Relaxed surfaces of Rb3Au3Zn4 (P-3m1)

Miller indices refer to the conventional cell with roughly a = 4.5 Å, c = 17.0 Å. A slab's termination, or an adsorbate's site, needn't be the most stable one. Unless it was free, the lattice is the bulk crystal's, which may come from another functional.

A (0001) slab (3 Au, 3 Rb and 4 Zn atoms), relaxed in r2SCAN with the first 4 atoms held:
10
Lattice="4.4946 0 0 -2.2473 3.8924 0 0 0 29.9752" pbc="T T F"
Rb 2.247 1.297 12.381
Zn 0 0 15.288
Au 0 2.595 15.529
Zn 2.247 1.297 15.759
Rb 0 2.595 7.991
Au 0 0 10.108
Rb 0 0 18.675
Au 2.247 1.297 21.602
Zn 0 2.595 21.637
Zn 0 0 21.953

A (11-26) slab (18 Au, 18 Rb and 24 Zn atoms), relaxed in r2SCAN with the first 20 atoms held:
60
Lattice="7.7849 0 0 0 21.6838 0 0 0 25.4642" pbc="T T F"
Rb 1.297 4.192 11.47
Zn 0 7.866 11.517
Au 2.595 8.055 11.667
Zn 5.19 8.235 11.81
Au 0 1.06 11.852
Rb 3.892 11.902 11.852
Zn 2.595 15.568 11.894
Au 5.19 15.748 12.037
Zn 0 15.937 12.187
Rb 6.487 19.611 12.234
Rb 5.19 2.795 13.23
Zn 3.892 6.469 13.277
Au 6.487 6.657 13.427
Zn 1.297 6.838 13.57
Rb 0 10.504 13.612
Au 3.892 21.346 13.612
Zn 6.487 14.171 13.654
Au 1.297 14.351 13.797
Zn 3.892 14.54 13.947
Rb 2.595 18.214 13.994
Rb 1.174 7.494 7.661
Rb 3.541 14.646 7.92
Zn 7.777 10.866 8.122
Au 0.228 4.268 8.237
Zn 5.17 11.115 8.348
Au 2.573 11.063 8.44
Rb 6.655 0.956 8.5
Zn 2.593 18.585 8.6
Zn 0.006 18.839 8.808
Au 5.194 18.867 8.939
Rb 5.244 5.748 9.494
Zn 3.897 9.237 9.768
Au 4.068 2.691 9.994
Au 6.483 9.567 10.012
Rb 7.718 13.419 10.091
Zn 6.472 16.865 10.071
Zn 1.27 9.753 10.243
Au 1.273 16.961 10.16
Zn 3.866 17.234 10.426
Rb 2.772 21.354 10.439
Rb 1.121 1.052 15.025
Zn 0.027 5.172 15.038
Zn 2.623 12.653 15.221
Au 2.619 5.445 15.304
Zn 5.205 5.541 15.394
Rb 3.96 8.987 15.374
Au 5.194 12.839 15.452
Au 7.609 19.715 15.47
Zn 7.78 13.169 15.696
Rb 6.433 16.658 15.97
Au 6.483 3.539 16.525
Zn 3.886 3.567 16.656
Zn 1.3 3.821 16.865
Au 1.319 11.343 17.024
Rb 5.023 21.45 16.965
Zn 6.507 11.291 17.116
Au 3.664 18.138 17.227
Zn 3.9 11.54 17.342
Rb 0.351 7.76 17.544
Rb 2.719 14.912 17.803

A (10-12) slab (9 Au, 9 Rb and 12 Zn atoms), relaxed in r2SCAN:
30
Lattice="4.4946 0 0 0 18.681 0 0 0 25.7843" pbc="T T F"
Zn 0 12.315 8.031
Zn 0 0.372 8.468
Rb 0 8.833 8.735
Au 2.247 6.273 9.118
Au 2.247 12.209 9.232
Rb 0 15.563 9.189
Rb 0 3.681 9.498
Au 2.247 0.235 9.655
Zn 0 11.931 10.583
Zn 0 18.673 11.019
Zn 2.247 10.744 11.383
Zn 2.247 17.523 11.846
Rb 2.247 7.007 12.439
Au 0 10.416 12.655
Au 0 4.474 12.892
Rb 2.247 13.815 12.892
Au 0 17.213 13.13
Rb 2.247 1.941 13.345
Zn 2.247 10.107 13.939
Zn 2.247 16.885 14.401
Zn 0 8.956 14.765
Zn 0 15.699 15.202
Au 2.247 8.714 16.129
Rb 0 5.268 16.287
Rb 0 12.067 16.595
Au 2.247 15.42 16.552
Au 2.247 2.675 16.666
Rb 0 0.116 17.049
Zn 0 8.577 17.316
Zn 0 15.315 17.753

A (01-13) slab (24 Au, 24 Rb and 32 Zn atoms), relaxed in r2SCAN with the first 30 atoms held:
80
Lattice="8.9892 0 0 -2.2473 20.6091 0 0 0 28.7292" pbc="T T F"
Zn 2.247 3.122 12.188
Zn 6.742 3.122 12.188
Au 2.247 16.562 12.395
Au 6.742 16.562 12.395
Rb 0 0 12.761
Rb 4.495 0 12.761
Au 0 4.047 13.127
Au 4.495 4.047 13.127
Zn 0 17.487 13.333
Zn 4.495 17.487 13.333
Rb 0 8.111 13.482
Rb 4.495 8.111 13.482
Zn 2.247 4.981 14.06
Zn 6.742 4.981 14.06
Au 0 11.407 14.365
Au 4.495 11.407 14.365
Zn 2.247 17.833 14.67
Zn 6.742 17.833 14.67
Rb 0 14.703 15.247
Rb 4.495 14.703 15.247
Zn 0 5.328 15.396
Zn 4.495 5.328 15.396
Au 0 18.767 15.602
Au 4.495 18.767 15.602
Rb 2.247 2.205 15.968
Rb 6.742 2.205 15.968
Au 2.247 6.253 16.334
Au 6.742 6.253 16.334
Zn 2.247 19.692 16.541
Zn 6.742 19.692 16.541
Au -0.004 7.079 7.669
Rb 4.495 10.344 8.503
Rb 0 10.22 8.644
Zn 2.24 13.29 8.555
Zn 6.749 13.289 8.556
Zn 0 0.739 9.303
Zn 4.494 0.746 9.308
Rb 0.001 18.295 9.286
Rb 4.493 18.298 9.295
Au 4.495 14.029 9.443
Au 0 14.055 9.446
Rb 2.15 5.628 9.746
Rb 6.836 5.63 9.751
Au 2.247 1.537 10.159
Au 6.741 1.536 10.16
Zn 2.25 15.258 10.211
Zn 6.739 15.258 10.211
Zn 0 2.781 10.903
Zn 4.494 2.813 10.88
Au 2.379 8.959 10.858
Au 6.611 8.961 10.86
Zn 0 15.607 11.502
Zn 4.495 15.597 11.498
Rb 2.257 12.257 11.959
Rb 6.733 12.258 11.96
Rb 2.238 10.557 16.77
Rb 6.751 10.556 16.769
Zn 0 7.217 17.231
Zn 4.494 7.208 17.227
Zn 0 20.001 17.849
Zn 4.495 20.034 17.826
Au 2.115 13.856 17.871
Au 6.873 13.854 17.869
Zn 2.244 7.556 18.518
Zn 6.745 7.557 18.518
Au 0 0.67 18.569
Au 4.495 0.669 18.57
Rb 2.345 17.187 18.983
Rb 6.648 17.185 18.979
Au 0 8.785 19.286
Au 4.494 8.76 19.283
Zn 2.248 1.459 19.421
Zn 6.742 1.466 19.426
Rb 0.001 4.516 19.435
Rb 4.494 4.52 19.444
Rb 4.494 12.595 20.086
Zn 2.254 9.525 20.174
Zn 6.734 9.525 20.174
Rb -0.001 12.471 20.226
Au 4.499 15.735 21.06
